Relaxed structures from a DFT study of these cases:
- an O vacancy with added SH near the interface of amorphous Al2O3 on amorphous InGaZnO4
- an O vacancy near the interface of amorphous Al2O3 on amorphous InGaZnO4

They can include metastable forms and reference structures, such as a clean host or a free molecule. Learned potentials proposed many of the starting structures, and made any amorphous part.

A periodic cell (Al52Ga20HIn20O157SZn20, charge +1), relaxed in r2SCAN:
271
Lattice="11 0 0 0 11 0 0 0 25.6374" pbc="T T T"
O 7.584 9.486 0.219
O 0.286 9.918 0.246
Ga 8.31 3.751 0.318
In 2.583 3.946 0.505
Zn 6.981 0.26 0.712
Zn 3.574 0.535 0.695
O 5.712 7.188 0.667
Ga 5.701 5.299 1.073
O 8.98 5.327 1.096
In 3.583 7.51 1.091
O 1.397 7.723 1.15
In 9.416 9.091 1.051
O 5.859 3.231 1.176
In 10.957 6.147 1.182
O 3.849 5.38 1.336
O 9.093 2.659 1.613
O 3.336 9.823 1.623
O 3.097 2.197 1.653
Zn 10.994 2.894 1.651
O 0.417 0.97 1.752
Zn 1.46 9.646 1.854
O 0.933 4.474 2.182
O 5.815 0.29 2.361
O 8.766 10.624 2.436
O 9.621 7.551 2.538
Ga 5.767 2.123 2.571
O 6.39 5.558 2.864
Zn 8.439 5.818 2.943
Ga 10.34 0.314 3.073
O 4.279 7.698 3.095
Ga 2.823 2.024 3.445
Zn 8.831 2.887 3.503
O 0.362 9.733 3.491
In 4.244 9.88 3.52
O 1.011 6.712 3.715
O 7.133 2.113 3.824
O 4.572 2.697 3.89
Zn 4.945 4.711 3.941
Ga 1.301 4.869 3.98
Ga 10.703 7.986 3.981
In 7.348 10.931 4.114
O 2.897 0.379 4.218
O 1.595 3.001 4.35
O 9.35 4.558 4.25
Zn 2.843 7.111 4.255
In 6.027 7.329 4.267
O 10.069 1.468 4.479
O 6.005 9.393 4.475
O 3.167 5.183 4.569
O 7.915 6.903 4.996
Zn 1.556 10.189 5.023
O 2.905 8.828 5.114
Ga 5.711 2.445 5.482
O 6.141 4.262 5.509
O 8.732 10.054 5.455
Zn 0.102 2.933 5.644
O 10.63 8.134 5.786
O 6.584 0.918 5.938
O 0.814 4.899 5.909
In 8.268 4.997 5.947
O 5.013 6.823 6.07
In 2.76 4.061 6.39
In 9.727 0.535 6.463
O 4.136 2.361 6.579
In 8.631 8.242 6.582
Zn 0.244 6.525 6.737
O 0.776 10.75 6.712
In 3.83 8.261 6.909
Zn 2.728 0.933 7.004
O 9.717 2.609 7.03
O 1.483 2.511 7.147
O 4.127 10.382 7.238
Zn 5.62 5.354 7.265
O 9.358 6.307 7.392
O 1.7 7.67 7.599
In 6.316 10.824 7.64
O 7.416 4.382 7.754
O 7.004 8.831 7.783
Ga 0.756 9.28 7.852
O 8.397 0.406 8.133
O 3.968 4.519 8.06
In 8.063 2.535 8.498
Ga 4.358 2.69 8.542
O 6.036 1.867 8.636
O 10.061 9.047 8.602
In 0.204 3.026 8.751
O 3.273 1.146 9.048
Zn 8.467 5.495 9.006
O 4.144 8.316 9.023
O 5.899 6.104 9.104
Ga 3.805 10.218 9.114
O 1.9 9.768 9.301
O 10.896 1.135 9.59
O 9.407 3.804 9.641
Zn 2.179 7.612 9.571
In 6.268 8.1 9.598
O 5.591 10.373 9.822
O 1.632 3.888 9.967
In 9.322 10.901 9.972
Zn 1.617 0.534 10.082
Ga 4.617 5.283 10.137
Ga 9.906 7.886 10.098
O 8.243 7.047 10.209
O 0.406 6.91 10.338
O 4.477 3.405 10.366
Zn 6.078 1.319 10.523
O 8.035 1.488 10.585
O 3.136 6.374 10.7
Ga 2.823 3.042 11.183
O 9.703 9.34 11.284
In 1.064 5.302 11.532
O 2.199 1.391 11.68
In 9.206 2.812 11.681
O 5.44 5.987 11.776
O 3.24 9.234 11.769
Ga 4.192 7.513 11.86
Zn 7.475 6.224 11.967
O 5.84 8.536 11.981
Zn 4.909 10.252 11.968
O 5.236 1.056 12.192
O 10.975 3.586 12.267
O 8.193 4.515 12.423
O 2.657 4.25 12.537
O 10.135 1.038 12.77
Ga 0.948 1.282 13.017
Ga 9.748 8.892 13.078
O 8.242 7.728 13.196
Zn 4.065 5.274 13.264
Ga 2.221 9.149 13.301
O 0.54 8.263 13.38
O 3.422 7.179 13.496
O 0.479 5.621 13.599
Ga 6.06 1.573 13.708
O 7.832 2.121 13.84
Ga 6.657 8.499 13.76
S 5.533 3.75 13.913
O 1.538 10.777 13.922
Al 0.101 3.974 14.041
Al 7.879 4.017 14.079
O 6.453 10.278 14.151
O 1.089 2.52 14.347
Al 0.606 6.978 14.62
O 9.509 9.88 14.583
In 9.36 0.986 14.787
H 3.095 3.208 14.802
O 9.507 3.774 14.87
O 3.095 9.182 15.02
O 7.505 5.519 15.075
O 5.747 7.584 15.22
Al 3.668 7.492 15.343
O 5.444 1.308 15.497
O 4.085 5.71 15.54
O 10.201 7.239 15.62
O 1.946 6.795 15.695
Al 1.983 10.424 15.662
O 3.135 3.354 15.766
Al 5.828 5.643 15.825
Al 6.348 10.838 15.816
Al 1.286 2.451 16.14
O 0.745 4.253 16.082
Al 2.424 5.112 16.131
Al 8.65 6.484 16.076
Al 9.828 8.975 16.085
O 7.99 0.232 16.34
O 2.258 1.008 16.304
Al 4.774 2.708 16.391
O 8.189 8.234 16.387
O 0.477 9.678 16.377
O 10.536 1.863 16.466
Al 9.8 3.553 16.7
O 5.556 9.684 16.837
O 5.776 4.092 16.859
Al 6.52 8.158 16.967
O 8.969 5.141 17.223
O 8.096 2.81 17.263
O 3.945 7.673 17.316
O 6.683 6.357 17.385
Al 7.314 4.345 17.662
O 2.752 10.161 17.65
Al 7.961 1.161 17.839
O 4.311 1.967 17.914
O 2.536 5.202 17.882
Al 4.202 9.3 17.887
Al 2.67 1.057 18.141
O 1.559 2.582 18.064
Al 0.997 9.589 18.088
Al 2.755 6.873 18.379
O 10.351 3.506 18.518
O 6.505 0.533 18.633
O 1.397 7.956 18.578
O 10.208 9.104 18.575
Al 10.924 1.795 18.736
Al 1.173 4.306 18.68
O 6.761 8.473 18.746
O 9.366 0.843 18.841
O 0.913 0.211 18.851
O 0.146 5.751 18.908
Al 9.488 5.053 19.246
Al 7.236 6.778 19.192
Al 10.722 7.445 19.299
O 7.514 4.746 19.37
O 8.974 6.839 19.36
Al 5.143 1.521 19.466
O 4.568 9.341 19.655
Al 9.503 10.296 19.69
Al 6.402 9.954 19.81
O 3.38 0.884 19.869
O 3.482 6.733 19.977
O 1.905 4.24 20.369
O 5.968 6.379 20.375
O 0.493 1.916 20.489
O 6.016 2.801 20.456
O 8.01 10.172 20.527
Al 1.004 0.19 20.753
Al 6.174 4.616 20.812
Al 4.868 7.757 20.775
O 5.595 0.353 20.877
O 2.103 9.764 20.868
O 9.812 4.7 20.966
O 0.141 7.478 21.023
Al 3.792 10.485 20.963
Al 2.976 5.472 21.095
O 10.473 10.365 21.11
Al 1.333 3.006 21.518
O 6.222 8.777 21.476
O 4.403 4.564 21.654
Al 6.619 1.655 21.83
Al 0.086 5.786 21.846
Al 1.693 8.176 21.8
O 3.634 8.24 22.031
O 1.853 6.281 22.188
Al 7.61 9.614 22.16
O 8.286 2.338 22.259
O 7.212 4.854 22.317
Al 8.893 4.193 22.408
O 2.724 2.447 22.518
O 1.026 0.466 22.562
O 0.475 3.988 22.668
O 3.898 10.938 22.772
Al 4.168 3.367 22.938
Al 10.628 10.241 22.902
O 7.003 0.102 23.02
O 9.081 9.078 23.009
O 5.635 2.398 23.139
O 9.802 5.94 23.108
Al 2.498 0.849 23.333
O 0.789 8.858 23.294
O 5.042 6.432 23.613
Al 6.599 5.759 23.721
Al 4.162 7.902 23.658
Al 9.293 7.462 23.781
Al 5.373 10.827 23.767
Al 8.723 1.724 23.884
O 10.017 0.536 24.202
O 9.334 3.542 24.215
O 7.594 7.167 24.206
O 5.373 9.12 24.264
Al 0.116 3.946 24.356
O 4.078 3.476 24.701
O 2.844 8.046 24.786
O 2.169 0.532 24.99
Al 5.732 2.642 25.033
Al 1.059 8.394 25.031
O 6.712 4.608 25.105
O 5.217 0.812 25.248
O 7.521 1.955 25.192
O 1.011 5.164 25.231
O 10.282 7.665 25.244
Al 6.571 8.222 25.215
O 0.609 2.584 25.36
Al 0.461 0.75 25.517

A periodic cell (Al52Ga20HIn20O157SZn20, charge +2, net moment 1 μB), relaxed in r2SCAN:
271
Lattice="11 0 0 0 11 0 0 0 25.6374" pbc="T T T"
O 7.587 9.489 0.226
Ga 8.317 3.759 0.317
O 0.291 9.924 0.256
In 2.596 3.954 0.502
Zn 6.995 0.268 0.713
Zn 3.583 0.534 0.696
O 5.713 7.193 0.667
In 9.419 9.095 1.05
Ga 5.712 5.307 1.071
O 8.985 5.333 1.107
In 3.589 7.513 1.096
O 5.875 3.244 1.175
In 10.958 6.155 1.184
O 1.404 7.726 1.163
O 3.859 5.38 1.359
O 9.101 2.665 1.614
Zn 0 2.909 1.645
O 3.332 9.833 1.639
O 3.114 2.203 1.654
O 0.431 0.984 1.758
Zn 1.456 9.646 1.862
O 0.934 4.486 2.194
O 5.814 0.295 2.369
O 8.758 10.643 2.429
Ga 5.749 2.131 2.56
O 9.612 7.569 2.555
O 6.392 5.576 2.87
Zn 8.439 5.832 2.945
Ga 10.332 0.336 3.059
O 4.272 7.71 3.107
Ga 2.817 2.034 3.439
Zn 8.81 2.908 3.49
O 0.347 9.75 3.498
In 4.24 9.894 3.528
O 0.986 6.727 3.747
O 7.114 2.133 3.823
O 4.562 2.72 3.883
Zn 4.925 4.732 3.915
Ga 1.294 4.884 3.983
Ga 10.685 8.012 4.001
In 7.335 10.937 4.096
O 2.905 0.403 4.245
Zn 2.819 7.136 4.244
O 9.336 4.562 4.268
In 6.017 7.34 4.275
O 1.61 3.015 4.369
O 10.059 1.482 4.475
O 5.991 9.407 4.503
O 3.158 5.21 4.578
O 7.906 6.915 5.007
Zn 1.547 10.22 5.01
O 2.882 8.844 5.124
Ga 5.719 2.46 5.45
O 8.712 10.049 5.443
O 6.12 4.282 5.511
Zn 0.075 2.947 5.621
O 10.627 8.156 5.822
O 6.588 0.935 5.929
O 0.796 4.89 5.915
In 8.232 5.004 5.947
O 5.02 6.846 6.097
In 9.704 0.54 6.434
In 2.75 4.051 6.367
O 4.136 2.353 6.565
In 8.607 8.246 6.582
Zn 0.215 6.506 6.731
O 0.752 10.757 6.706
In 3.791 8.253 6.91
Zn 2.709 0.938 6.98
O 9.704 2.61 7.03
O 1.472 2.506 7.147
O 4.1 10.393 7.247
Zn 5.595 5.362 7.268
O 9.333 6.311 7.401
O 1.685 7.639 7.602
In 6.294 10.821 7.604
O 7.385 4.386 7.768
O 6.985 8.841 7.794
Ga 0.715 9.238 7.782
O 8.378 0.409 8.113
O 3.947 4.512 8.058
In 8.046 2.533 8.486
Ga 4.375 2.687 8.49
O 6.028 1.839 8.63
O 10.035 9.05 8.594
In 0.172 3.019 8.719
Zn 8.448 5.495 9.01
O 4.092 8.301 9.04
O 3.249 1.185 9.097
O 5.861 6.109 9.131
Ga 3.762 10.223 9.102
O 1.864 9.761 9.249
O 9.39 3.802 9.639
Zn 2.169 7.612 9.583
In 6.229 8.107 9.586
O 10.839 1.179 9.657
O 5.544 10.349 9.826
In 9.291 10.879 9.934
O 1.607 3.854 9.981
Zn 1.531 0.468 10.06
Ga 9.882 7.89 10.086
Ga 4.594 5.27 10.152
O 8.218 7.048 10.222
O 4.489 3.393 10.348
O 0.386 6.913 10.311
Zn 6.069 1.299 10.513
O 8.017 1.465 10.592
O 3.072 6.299 10.757
Ga 2.832 2.883 11.004
O 9.715 9.346 11.279
In 1.05 5.305 11.479
O 2.152 1.322 11.659
In 9.202 2.794 11.663
O 3.169 9.183 11.745
O 5.402 5.966 11.813
Ga 4.16 7.482 11.897
Zn 4.798 10.244 11.873
Zn 7.447 6.26 11.986
O 5.777 8.549 12.032
O 5.219 1.018 12.176
O 10.856 3.758 12.283
O 8.041 4.465 12.398
O 2.73 4.035 12.529
O 10.137 1.103 12.803
Ga 0.946 1.241 13.044
Ga 9.749 8.881 13.071
O 8.202 7.773 13.183
H 2.323 3.488 13.257
Ga 2.198 9.148 13.312
Zn 3.987 5.281 13.434
O 0.536 8.239 13.373
O 3.372 7.17 13.519
S 5.592 3.724 13.587
O 0.775 5.592 13.606
Ga 6.126 1.394 13.695
Ga 6.636 8.588 13.77
O 7.832 2.12 13.896
O 1.513 10.764 13.958
Al 0.106 4.034 14.073
Al 7.886 4.002 14.102
O 1.22 2.628 14.211
O 6.457 10.39 14.201
Al 0.691 6.963 14.627
O 9.516 9.88 14.568
In 9.372 0.98 14.833
O 9.512 3.855 14.843
O 7.487 5.539 15.026
O 3.106 9.194 15.007
O 5.766 7.659 15.223
Al 3.678 7.521 15.377
O 5.434 1.424 15.478
O 4.152 5.73 15.474
O 10.222 7.207 15.539
Al 2.006 10.424 15.704
O 3.131 3.429 15.845
O 1.994 6.79 15.752
Al 5.869 5.726 15.85
Al 6.314 10.942 15.9
O 0.72 4.276 16.044
Al 8.676 6.468 16.035
Al 9.861 8.949 16.047
Al 1.467 2.533 16.053
Al 2.483 5.072 16.15
O 2.311 1.018 16.294
O 10.623 1.899 16.335
O 7.99 0.232 16.364
Al 4.641 2.745 16.434
O 8.236 8.215 16.381
O 0.487 9.658 16.383
Al 9.885 3.569 16.673
O 5.833 4.074 16.694
O 5.553 9.716 16.851
Al 6.567 8.21 16.971
O 8.153 2.791 17.229
O 8.971 5.136 17.185
O 3.963 7.675 17.316
O 6.672 6.387 17.372
Al 7.339 4.3 17.614
O 2.752 10.15 17.633
Al 7.992 1.168 17.861
O 2.549 5.219 17.903
Al 4.207 9.301 17.904
O 4.327 1.958 17.958
O 1.574 2.591 18.067
Al 0.995 9.585 18.106
Al 2.67 1.065 18.158
Al 2.762 6.883 18.388
O 10.367 3.503 18.5
O 6.525 0.544 18.635
O 1.405 7.957 18.591
O 10.224 9.104 18.604
Al 1.198 4.311 18.695
O 6.796 8.491 18.742
O 9.413 0.848 18.828
Al 10.968 1.81 18.753
O 0.941 0.218 18.851
O 0.15 5.747 18.903
Al 9.494 5.044 19.239
Al 7.243 6.774 19.173
O 7.505 4.728 19.323
O 8.979 6.824 19.349
Al 10.726 7.439 19.309
Al 5.154 1.511 19.495
O 4.585 9.336 19.66
Al 9.522 10.307 19.702
Al 6.421 9.954 19.824
O 3.383 0.865 19.89
O 3.498 6.744 19.985
O 1.916 4.25 20.384
O 5.986 6.377 20.363
O 0.516 1.922 20.498
O 6.031 2.796 20.468
O 8.027 10.199 20.538
Al 1.03 0.194 20.762
Al 6.184 4.614 20.806
Al 4.888 7.753 20.785
O 5.61 0.346 20.886
O 2.107 9.753 20.869
O 9.815 4.695 20.961
O 0.143 7.471 21.032
Al 3.799 10.462 20.983
Al 2.991 5.481 21.102
O 10.492 10.379 21.119
Al 1.351 3.012 21.532
O 6.25 8.775 21.469
O 4.418 4.568 21.652
Al 6.636 1.654 21.843
Al 0.096 5.782 21.849
Al 1.698 8.175 21.805
O 3.655 8.262 22.034
O 1.868 6.29 22.194
Al 7.628 9.622 22.167
O 8.301 2.341 22.267
O 7.222 4.857 22.31
Al 8.903 4.195 22.409
O 2.739 2.457 22.531
O 1.048 0.47 22.568
O 0.482 3.996 22.671
O 3.911 10.943 22.782
Al 4.185 3.377 22.942
Al 10.645 10.249 22.908
O 7.016 0.105 23.03
O 9.098 9.085 23.015
O 5.647 2.401 23.146
O 9.81 5.939 23.109
Al 2.515 0.858 23.342
O 0.8 8.862 23.301
O 5.053 6.441 23.604
Al 6.61 5.766 23.714
Al 4.17 7.91 23.663
Al 9.305 7.464 23.781
Al 5.385 10.833 23.777
Al 8.739 1.73 23.892
O 10.035 0.544 24.209
O 9.345 3.547 24.223
O 7.604 7.173 24.207
O 5.381 9.126 24.27
Al 0.126 3.955 24.361
O 4.094 3.491 24.705
O 2.852 8.048 24.795
O 2.178 0.535 24.997
Al 5.745 2.649 25.033
Al 1.068 8.399 25.037
O 6.723 4.619 25.102
O 7.533 1.96 25.197
O 1.021 5.171 25.24
O 10.29 7.667 25.249
Al 6.579 8.225 25.216
O 5.229 0.819 25.259
O 0.625 2.594 25.364
Al 0.473 0.757 25.52

A periodic cell (Al52Ga20HIn20O157SZn20, charge +2, net moment 1 μB), relaxed in r2SCAN:
271
Lattice="11 0 0 0 11 0 0 0 25.6374" pbc="T T T"
O 7.588 9.498 0.228
Ga 8.311 3.758 0.321
O 0.287 9.934 0.267
In 2.589 3.954 0.513
Zn 7.001 0.278 0.719
Zn 3.584 0.534 0.699
O 5.703 7.202 0.665
Ga 5.71 5.313 1.06
O 8.987 5.334 1.095
In 3.576 7.51 1.101
In 9.417 9.097 1.06
O 5.878 3.244 1.181
In 10.957 6.159 1.19
O 1.396 7.731 1.17
O 3.86 5.374 1.376
O 9.088 2.66 1.619
O 3.325 9.837 1.635
O 3.108 2.204 1.654
Zn 10.985 2.911 1.655
O 0.427 0.99 1.771
Zn 1.453 9.648 1.875
O 0.923 4.484 2.198
O 5.814 0.292 2.364
O 8.752 10.642 2.435
Ga 5.741 2.123 2.56
O 9.611 7.565 2.558
O 6.387 5.576 2.853
Zn 8.435 5.828 2.929
Ga 10.328 0.329 3.066
O 4.25 7.707 3.099
Ga 2.802 2.023 3.436
Zn 8.804 2.887 3.498
O 0.339 9.744 3.507
In 4.227 9.884 3.527
O 7.101 2.124 3.835
O 0.984 6.72 3.762
O 4.549 2.699 3.882
Zn 4.885 4.719 3.86
Ga 1.255 4.871 3.995
Ga 10.684 8.002 4.012
In 7.33 10.929 4.106
O 2.896 0.392 4.235
O 9.345 4.558 4.232
In 6.017 7.336 4.231
Zn 2.831 7.109 4.275
O 1.583 2.99 4.368
O 10.037 1.459 4.489
O 5.985 9.398 4.487
O 3.126 5.17 4.563
O 7.892 6.902 4.997
Zn 1.545 10.219 5.017
O 2.871 8.84 5.125
Ga 5.723 2.443 5.443
O 6.099 4.279 5.447
O 8.696 10.018 5.45
Zn 0.084 2.889 5.646
O 10.614 8.136 5.832
O 6.586 0.917 5.949
O 0.768 4.859 5.925
In 8.251 4.991 5.914
O 4.938 6.836 5.989
In 9.708 0.482 6.45
In 2.729 4.016 6.353
O 4.151 2.344 6.576
In 8.588 8.218 6.591
Zn 0.205 6.488 6.741
O 0.76 10.732 6.721
In 3.787 8.242 6.906
Zn 2.726 0.917 7.029
O 9.75 2.526 7.066
Zn 5.55 5.304 7.087
O 1.49 2.477 7.172
O 4.099 10.374 7.285
O 9.308 6.288 7.395
O 1.688 7.611 7.614
In 6.289 10.786 7.627
O 7.43 4.247 7.662
O 6.96 8.803 7.807
Ga 0.734 9.214 7.794
O 3.917 4.508 8.039
O 8.376 0.351 8.136
In 8.054 2.466 8.487
Ga 4.392 2.675 8.496
O 10.055 9.036 8.6
O 6.025 1.788 8.658
In 0.17 2.989 8.744
O 5.934 6.005 8.845
Zn 8.344 5.446 8.954
O 4.101 8.236 9.029
O 3.265 1.184 9.135
Ga 3.78 10.175 9.144
O 1.887 9.747 9.258
O 9.358 3.772 9.646
Zn 2.192 7.585 9.612
In 6.217 7.942 9.569
O 10.837 1.159 9.706
O 5.521 10.297 9.895
O 1.6 3.814 10.016
Ga 4.604 5.312 9.957
In 9.291 10.85 9.959
Zn 1.544 0.458 10.066
Ga 9.913 7.864 10.073
O 8.258 7.025 10.181
O 4.507 3.442 10.314
O 0.422 6.906 10.333
Zn 6.065 1.234 10.537
O 8.01 1.431 10.627
O 3.107 6.245 10.777
Ga 2.884 2.864 11
O 5.624 6.372 11.313
O 9.738 9.317 11.286
In 1.102 5.295 11.489
O 2.147 1.321 11.673
In 9.184 2.806 11.657
O 3.133 9.149 11.737
Ga 4.215 7.492 11.928
Zn 7.527 6.38 11.983
Zn 4.737 10.295 11.96
O 5.17 1.084 12.209
O 10.778 3.855 12.309
O 5.685 8.686 12.306
O 8.026 4.54 12.416
O 2.729 3.96 12.567
O 10.114 1.141 12.82
Ga 0.926 1.256 13.044
Ga 9.749 8.904 13.087
O 8.197 7.828 13.228
H 2.266 3.411 13.265
S 5.679 3.912 13.306
Ga 2.164 9.188 13.291
O 0.535 8.245 13.386
O 3.458 7.079 13.532
Zn 3.861 5.186 13.602
O 0.86 5.598 13.637
Ga 6.105 1.505 13.705
O 7.818 2.209 13.923
Ga 6.646 8.685 13.873
O 1.5 10.789 13.965
Al 0.096 4.076 14.087
Al 7.888 4.068 14.138
O 1.183 2.65 14.213
O 6.519 10.503 14.263
Al 0.702 6.98 14.643
O 9.533 9.916 14.581
In 9.343 1.014 14.846
O 9.511 3.928 14.872
O 3.096 9.194 14.97
O 7.489 5.587 15.064
O 5.77 7.695 15.297
Al 3.697 7.538 15.383
O 5.431 1.518 15.478
O 4.157 5.742 15.543
O 10.229 7.231 15.55
Al 2.018 10.44 15.706
O 3.118 3.471 15.825
O 2.005 6.822 15.77
Al 6.315 0.037 15.942
Al 5.879 5.779 15.889
Al 1.453 2.558 16.056
O 0.716 4.306 16.07
Al 8.684 6.506 16.069
Al 9.874 8.98 16.055
Al 2.46 5.103 16.188
O 2.307 1.046 16.286
O 10.614 1.938 16.341
O 8.001 0.293 16.401
Al 4.638 2.814 16.443
O 8.246 8.257 16.399
O 0.501 9.676 16.39
Al 9.887 3.609 16.697
O 5.845 4.119 16.709
O 5.558 9.778 16.868
Al 6.575 8.26 16.994
O 8.982 5.178 17.22
O 8.161 2.841 17.258
O 3.966 7.712 17.333
O 6.694 6.425 17.41
Al 7.342 4.349 17.64
O 2.758 10.18 17.619
Al 8.005 1.222 17.895
O 2.548 5.248 17.933
Al 4.214 9.339 17.915
O 4.324 2.005 17.956
O 1.578 2.619 18.069
Al 1.001 9.614 18.113
Al 2.674 1.098 18.154
Al 2.769 6.917 18.406
O 10.378 3.535 18.521
O 6.526 0.593 18.643
O 1.412 7.99 18.609
O 10.23 9.136 18.611
Al 1.194 4.339 18.718
Al 10.977 1.839 18.767
O 6.803 8.535 18.761
O 0.951 0.246 18.856
O 9.423 0.884 18.854
O 0.152 5.781 18.917
Al 7.25 6.817 19.2
Al 9.496 5.08 19.257
Al 10.733 7.472 19.328
O 7.512 4.763 19.35
O 8.984 6.864 19.379
Al 5.153 1.552 19.497
O 4.585 9.368 19.671
Al 9.523 10.334 19.712
Al 6.42 9.992 19.841
O 3.391 0.894 19.881
O 3.502 6.771 20.001
O 1.917 4.275 20.4
O 5.99 6.412 20.383
O 0.526 1.946 20.508
O 6.031 2.829 20.474
O 8.029 10.236 20.549
Al 1.031 0.217 20.772
Al 6.189 4.645 20.818
Al 4.888 7.785 20.801
O 5.61 0.381 20.892
O 2.114 9.782 20.879
O 9.824 4.719 20.974
O 0.152 7.497 21.049
Al 3.802 10.5 20.986
Al 2.994 5.506 21.116
O 10.496 10.397 21.126
Al 1.354 3.035 21.547
O 6.249 8.812 21.479
O 4.421 4.592 21.661
Al 6.636 1.683 21.848
Al 1.705 8.201 21.82
Al 0.102 5.805 21.865
O 3.653 8.283 22.049
O 1.872 6.312 22.21
Al 7.633 9.648 22.177
O 8.303 2.36 22.268
O 7.227 4.877 22.319
Al 8.908 4.216 22.419
O 2.743 2.476 22.539
O 1.047 0.495 22.576
O 0.485 4.015 22.686
O 3.913 10.967 22.786
Al 10.648 10.268 22.917
O 7.018 0.128 23.039
Al 4.186 3.399 22.951
O 9.099 9.101 23.02
O 9.81 5.957 23.119
O 5.649 2.425 23.151
O 0.805 8.886 23.312
Al 2.515 0.877 23.352
O 5.052 6.456 23.609
Al 6.61 5.781 23.722
Al 4.167 7.923 23.676
Al 9.301 7.481 23.788
Al 5.386 10.847 23.781
Al 8.736 1.74 23.891
O 10.033 0.555 24.215
O 9.344 3.558 24.227
O 7.601 7.189 24.213
O 5.378 9.141 24.276
Al 0.124 3.965 24.373
O 4.092 3.505 24.715
O 2.846 8.052 24.803
O 2.175 0.545 25.003
Al 5.741 2.657 25.039
Al 1.063 8.411 25.046
O 6.718 4.628 25.106
O 7.531 1.971 25.197
O 1.023 5.179 25.248
Al 6.573 8.238 25.223
O 5.227 0.832 25.261
O 10.289 7.679 25.254
O 0.62 2.601 25.375
Al 0.471 0.765 25.531
